Relaxed crystal structures

Ca3InN3 (P63/m), relaxed in r2SCAN:
{"group": "P6_3/m", "cell": {"a": 7.42, "c": 5.047}, "sites": [["Ca", "6h", 0.3395, 0.0652, 0.25], ["In", "2c", "1/3", "2/3", 0.25], ["N", "6h", 0.0663, 0.6973, 0.25]]}

Ca3BN3 (P4/mmm), relaxed in r2SCAN:
{"group": "P4/mmm", "cell": {"a": 3.548, "c": 8.107}, "sites": [["Ca", "1a", 0, 0, 0], ["Ca", "2h", 0.5, 0.5, 0.2771], ["B", "1b", 0, 0, 0.5], ["N", "1c", 0.5, 0.5, 0], ["N", "2g", 0, 0, 0.334]]}

Mg3BN3 (P63/mmc), relaxed in r2SCAN:
{"group": "P6_3/mmc", "cell": {"a": 3.535, "c": 16.005}, "sites": [["Mg", "2b", 0, 0, 0.25], ["Mg", "4f", "1/3", "2/3", 0.1227], ["B", "2a", 0, 0, 0], ["N", "4e", 0, 0, 0.0837], ["N", "2c", "1/3", "2/3", 0.25]]}

Be3CoN3 (P63/mmc), relaxed in r2SCAN:
{"group": "P6_3/mmc", "cell": {"a": 2.849, "c": 14.111}, "sites": [["Co", "2a", 0, 0, 0], ["N", "4f", "1/3", "2/3", 0.0825], ["Be", "4f", "2/3", "1/3", 0.1315], ["Be", "2c", "1/3", "2/3", 0.25], ["N", "2d", "2/3", "1/3", 0.25]]}

Be3ScN3 (P63/mmc), relaxed in r2SCAN:
{"group": "P6_3/mmc", "cell": {"a": 2.969, "c": 14.896}, "sites": [["Sc", "2a", 0, 0, 0], ["N", "4f", "1/3", "2/3", 0.091], ["Be", "4f", "2/3", "1/3", 0.1389], ["Be", "2c", "1/3", "2/3", 0.25], ["N", "2d", "2/3", "1/3", 0.25]]}

Be3NbN3 (P-6m2), relaxed in r2SCAN:
{"group": "P-6m2", "cell": {"a": 2.9, "c": 7.608}, "sites": [["Nb", "1a", 0, 0, 0], ["N", "2h", "1/3", "2/3", 0.1914], ["Be", "2i", "2/3", "1/3", 0.2814], ["Be", "1d", "1/3", "2/3", 0.5], ["N", "1f", "2/3", "1/3", 0.5]]}

Be3VN3 (P-6m2), relaxed in r2SCAN:
{"group": "P-6m2", "cell": {"a": 2.807, "c": 7.395}, "sites": [["V", "1a", 0, 0, 0], ["N", "2h", "1/3", "2/3", 0.1783], ["Be", "2i", "2/3", "1/3", 0.2727], ["Be", "1d", "1/3", "2/3", 0.5], ["N", "1f", "2/3", "1/3", 0.5]]}

Be3RhN3 (P63/mmc), relaxed in r2SCAN:
{"group": "P6_3/mmc", "cell": {"a": 2.928, "c": 14.665}, "sites": [["Rh", "2a", 0, 0, 0], ["N", "4f", "1/3", "2/3", 0.092], ["Be", "4f", "2/3", "1/3", 0.1368], ["Be", "2c", "1/3", "2/3", 0.25], ["N", "2d", "2/3", "1/3", 0.25]]}

RhN (Fm-3m), relaxed in r2SCAN:
{"group": "Fm-3m", "cell": {"a": 4.307}, "sites": [["Rh", "4a", 0, 0, 0], ["N", "4b", 0.5, 0.5, 0.5]]}

Be3NbN3 (P63/mmc), relaxed in r2SCAN:
{"group": "P6_3/mmc", "cell": {"a": 5.852, "c": 14.949}, "sites": [["Nb", "2d", "2/3", "1/3", 0.25], ["Nb", "6h", 0.1622, 0.3244, 0.25], ["N", "2a", 0, 0, 0], ["N", "6g", 0.5, 0, 0], ["N", "4f", "1/3", "2/3", 0.1576], ["N", "12k", 0.8257, 0.6514, 0.1531], ["Be", "12k", 0.4882, 0.9764, 0.1158], ["Be", "12k", 0.8305, 0.661, 0.039]]}

Be3NbN3 (P-3m1), relaxed in r2SCAN:
{"group": "P-3m1", "cell": {"a": 2.898, "c": 15.271}, "sites": [["N", "1a", 0, 0, 0], ["Nb", "2d", "2/3", "1/3", 0.0927], ["N", "2c", 0, 0, 0.1882], ["Be", "2d", "1/3", "2/3", 0.2329], ["N", "2d", "1/3", "2/3", 0.3419], ["Be", "2c", 0, 0, 0.3418], ["Be", "2d", "1/3", "2/3", 0.4505], ["N", "1b", 0, 0, 0.5]]}
